Relaxed structures from a DFT study of CH3O adsorbed on Ru(10-11)

They can include metastable forms and reference structures, such as a clean host or a free molecule. Learned potentials proposed many of the starting structures, and made any amorphous part.

A slab (CH3ORu56), relaxed in rev-vdW-DF2 with the first 28 atoms held:
61
Lattice="9.7555 0 0 -4.8777 9.4871 0 0 0 22.5" pbc="T T F"
Ru 3.493 0 6
Ru 8.371 1.355 6
Ru 3.493 2.711 6
Ru -1.385 4.066 6
Ru 3.493 5.421 6
Ru -1.385 6.777 6
Ru 3.493 8.132 6
Ru 0.866 0 6.343
Ru 5.743 1.355 6.343
Ru 0.866 2.711 6.343
Ru 5.744 4.066 6.343
Ru 0.866 5.421 6.343
Ru 5.744 6.777 6.343
Ru 0.866 8.132 6.343
Ru 7.241 0 8.058
Ru 2.363 1.355 8.058
Ru 7.241 2.711 8.058
Ru 2.363 4.066 8.058
Ru -2.515 5.421 8.058
Ru 2.363 6.777 8.058
Ru -2.515 8.132 8.058
Ru 4.614 0 8.401
Ru -0.264 1.355 8.401
Ru 4.614 2.711 8.401
Ru -0.264 4.066 8.401
Ru 4.614 5.421 8.401
Ru -0.264 6.777 8.401
Ru 4.614 8.132 8.401
Ru 6.103 1.363 10.144
Ru 1.222 5.427 10.149
Ru 1.234 0.006 10.164
Ru 1.234 2.722 10.165
Ru 6.102 4.071 10.155
Ru 6.099 6.787 10.151
Ru 1.226 8.146 10.155
Ru 8.361 0.004 10.481
Ru 3.475 1.359 10.478
Ru -1.395 2.72 10.48
Ru 3.467 4.067 10.491
Ru -1.405 5.435 10.484
Ru 3.473 6.777 10.486
Ru -1.411 8.142 10.492
Ru 5.022 -0.001 12.138
Ru 0.094 1.363 12.13
Ru 5.024 2.724 12.137
Ru 0.132 4.077 12.137
Ru 5.016 5.421 12.144
Ru 0.141 6.792 12.143
Ru 5.015 8.134 12.139
Ru 7.221 1.362 12.421
Ru 7.229 4.073 12.43
Ru 2.342 5.425 12.421
Ru -2.535 6.783 12.425
Ru 2.352 8.141 12.429
Ru 2.36 2.773 12.511
Ru -2.518 9.444 12.505
O 2.472 1.365 14.018
H 4.472 1.354 14.64
C 3.447 1.362 15.065
H 3.301 0.462 15.681
H 3.312 2.265 15.677

A slab (CH3ORu56), relaxed in rev-vdW-DF2 with the first 28 atoms held:
61
Lattice="9.7555 0 0 -4.8777 9.4871 0 0 0 22.5" pbc="T T F"
Ru 3.493 0 6
Ru 8.371 1.355 6
Ru 3.493 2.711 6
Ru -1.385 4.066 6
Ru 3.493 5.421 6
Ru -1.385 6.777 6
Ru 3.493 8.132 6
Ru 0.866 0 6.343
Ru 5.743 1.355 6.343
Ru 0.866 2.711 6.343
Ru 5.744 4.066 6.343
Ru 0.866 5.421 6.343
Ru 5.744 6.777 6.343
Ru 0.866 8.132 6.343
Ru 7.241 0 8.058
Ru 2.363 1.355 8.058
Ru 7.241 2.711 8.058
Ru 2.363 4.066 8.058
Ru -2.515 5.421 8.058
Ru 2.363 6.777 8.058
Ru -2.515 8.132 8.058
Ru 4.614 0 8.401
Ru -0.264 1.355 8.401
Ru 4.614 2.711 8.401
Ru -0.264 4.066 8.401
Ru 4.614 5.421 8.401
Ru -0.264 6.777 8.401
Ru 4.614 8.132 8.401
Ru 1.229 5.417 10.149
Ru 6.101 6.785 10.146
Ru 1.217 0.007 10.15
Ru 6.099 1.365 10.15
Ru 1.221 2.716 10.151
Ru 6.095 4.077 10.151
Ru 1.229 8.15 10.152
Ru 8.349 0.005 10.491
Ru 3.47 1.367 10.487
Ru 8.345 2.713 10.487
Ru 3.474 4.071 10.493
Ru -1.378 5.441 10.497
Ru 3.472 6.78 10.474
Ru -1.381 8.124 10.495
Ru 4.988 0.04 12.139
Ru 0.132 1.355 12.148
Ru 0.112 4.037 12.14
Ru 5.008 5.43 12.143
Ru 5.009 8.138 12.141
Ru 5.011 2.726 12.152
Ru 0.131 6.784 12.172
Ru 2.337 0.005 12.425
Ru 7.215 1.367 12.425
Ru 2.339 2.711 12.429
Ru 7.216 4.077 12.426
Ru -2.548 6.786 12.421
Ru 2.36 5.407 12.452
Ru 2.365 8.156 12.455
O 1.442 6.789 13.833
C 1.18 6.789 15.248
H 0.589 5.897 15.497
H 0.62 7.7 15.503
H 2.141 6.771 15.781

A slab (CH3ORu56), relaxed in rev-vdW-DF2 with the first 28 atoms held:
61
Lattice="9.7555 0 0 -4.8777 9.4871 0 0 0 22.5" pbc="T T F"
Ru 3.493 0 6
Ru 8.371 1.355 6
Ru 3.493 2.711 6
Ru -1.385 4.066 6
Ru 3.493 5.421 6
Ru -1.385 6.777 6
Ru 3.493 8.132 6
Ru 0.866 0 6.343
Ru 5.743 1.355 6.343
Ru 0.866 2.711 6.343
Ru 5.744 4.066 6.343
Ru 0.866 5.421 6.343
Ru 5.744 6.777 6.343
Ru 0.866 8.132 6.343
Ru 7.241 0 8.058
Ru 2.363 1.355 8.058
Ru 7.241 2.711 8.058
Ru 2.363 4.066 8.058
Ru -2.515 5.421 8.058
Ru 2.363 6.777 8.058
Ru -2.515 8.132 8.058
Ru 4.614 0 8.401
Ru -0.264 1.355 8.401
Ru 4.614 2.711 8.401
Ru -0.264 4.066 8.401
Ru 4.614 5.421 8.401
Ru -0.264 6.777 8.401
Ru 4.614 8.132 8.401
Ru 6.098 1.361 10.148
Ru 1.225 2.719 10.141
Ru 6.097 4.074 10.148
Ru 6.09 6.782 10.149
Ru 1.214 8.143 10.149
Ru 1.221 0.008 10.155
Ru 1.22 5.43 10.154
Ru 8.371 0.019 10.5
Ru 3.464 1.361 10.486
Ru 8.354 2.716 10.492
Ru 3.461 4.07 10.486
Ru -1.386 5.415 10.498
Ru 3.472 6.782 10.489
Ru -1.408 8.136 10.487
Ru 5.005 0.006 12.146
Ru 4.992 2.714 12.142
Ru 5.004 5.423 12.147
Ru 0.117 1.347 12.178
Ru 0.115 4.09 12.177
Ru 0.127 6.792 12.15
Ru 5.005 8.132 12.151
Ru 7.194 1.362 12.424
Ru 7.195 4.07 12.421
Ru 2.363 5.483 12.423
Ru -2.543 6.771 12.428
Ru 2.335 8.146 12.428
Ru -2.51 9.441 12.423
Ru 2.383 2.718 12.45
O 0.706 2.715 13.735
C 0.522 2.71 15.158
H -0.558 2.705 15.37
H 0.993 1.808 15.575
H 0.986 3.614 15.579

A slab (CH3ORu56), relaxed in rev-vdW-DF2 with the first 28 atoms held:
61
Lattice="9.7555 0 0 -4.8777 9.4871 0 0 0 22.5" pbc="T T F"
Ru 3.493 0 6
Ru 8.371 1.355 6
Ru 3.493 2.711 6
Ru -1.385 4.066 6
Ru 3.493 5.421 6
Ru -1.385 6.777 6
Ru 3.493 8.132 6
Ru 0.866 0 6.343
Ru 5.743 1.355 6.343
Ru 0.866 2.711 6.343
Ru 5.744 4.066 6.343
Ru 0.866 5.421 6.343
Ru 5.744 6.777 6.343
Ru 0.866 8.132 6.343
Ru 7.241 0 8.058
Ru 2.363 1.355 8.058
Ru 7.241 2.711 8.058
Ru 2.363 4.066 8.058
Ru -2.515 5.421 8.058
Ru 2.363 6.777 8.058
Ru -2.515 8.132 8.058
Ru 4.614 0 8.401
Ru -0.264 1.355 8.401
Ru 4.614 2.711 8.401
Ru -0.264 4.066 8.401
Ru 4.614 5.421 8.401
Ru -0.264 6.777 8.401
Ru 4.614 8.132 8.401
Ru 6.106 4.074 10.148
Ru 1.224 8.138 10.15
Ru 1.224 0.01 10.152
Ru 6.104 1.37 10.159
Ru 1.237 2.715 10.161
Ru 1.238 5.434 10.162
Ru 6.105 6.78 10.159
Ru 8.352 0 10.484
Ru 3.471 1.367 10.49
Ru -1.394 2.71 10.476
Ru 3.477 4.07 10.487
Ru -1.394 5.434 10.475
Ru 3.472 6.777 10.49
Ru -1.404 8.145 10.484
Ru 5.018 0.013 12.142
Ru 0.144 1.362 12.138
Ru 5.035 2.71 12.138
Ru 0.093 4.074 12.121
Ru 5.034 5.434 12.136
Ru 0.144 6.782 12.137
Ru 5.017 8.133 12.144
Ru 2.344 0.007 12.427
Ru 7.239 1.36 12.432
Ru 7.229 4.073 12.424
Ru -2.516 6.787 12.433
Ru 2.344 8.137 12.425
Ru 2.354 2.681 12.498
Ru 2.354 5.468 12.504
O 2.68 4.071 14.008
H 0.844 4.077 15.038
C 1.93 4.072 15.233
H 2.197 3.171 15.805
H 2.205 4.97 15.807

A slab (CH3ORu56), relaxed in rev-vdW-DF2 with the first 28 atoms held:
61
Lattice="9.7555 0 0 -4.8777 9.4871 0 0 0 22.5" pbc="T T F"
Ru 3.493 0 6
Ru 8.371 1.355 6
Ru 3.493 2.711 6
Ru -1.385 4.066 6
Ru 3.493 5.421 6
Ru -1.385 6.777 6
Ru 3.493 8.132 6
Ru 0.866 0 6.343
Ru 5.743 1.355 6.343
Ru 0.866 2.711 6.343
Ru 5.744 4.066 6.343
Ru 0.866 5.421 6.343
Ru 5.744 6.777 6.343
Ru 0.866 8.132 6.343
Ru 7.241 0 8.058
Ru 2.363 1.355 8.058
Ru 7.241 2.711 8.058
Ru 2.363 4.066 8.058
Ru -2.515 5.421 8.058
Ru 2.363 6.777 8.058
Ru -2.515 8.132 8.058
Ru 4.614 0 8.401
Ru -0.264 1.355 8.401
Ru 4.614 2.711 8.401
Ru -0.264 4.066 8.401
Ru 4.614 5.421 8.401
Ru -0.264 6.777 8.401
Ru 4.614 8.132 8.401
Ru 6.098 1.363 10.117
Ru 1.222 0.02 10.165
Ru 1.223 2.708 10.159
Ru 6.107 4.066 10.153
Ru 1.219 5.427 10.155
Ru 6.096 6.788 10.155
Ru 1.23 8.15 10.15
Ru 8.352 0.012 10.489
Ru 3.478 1.361 10.486
Ru 8.351 2.71 10.497
Ru 3.469 4.07 10.484
Ru -1.403 5.428 10.483
Ru 3.473 6.779 10.48
Ru -1.408 8.14 10.482
Ru 5.04 0.011 12.145
Ru 5.041 2.71 12.144
Ru 0.145 4.086 12.136
Ru 5.007 5.423 12.143
Ru 0.124 6.788 12.14
Ru 5.024 8.123 12.134
Ru 0.124 1.353 12.211
Ru 2.38 0 12.432
Ru 2.368 2.716 12.428
Ru 7.22 4.105 12.426
Ru 2.347 5.433 12.425
Ru -2.531 6.784 12.425
Ru 2.339 8.109 12.424
Ru 7.201 1.364 12.541
O 8.722 1.432 13.932
H 3.94 8.966 14.692
C 8.826 0.533 15.036
H 0.019 0.731 15.561
H 7.978 0.704 15.717
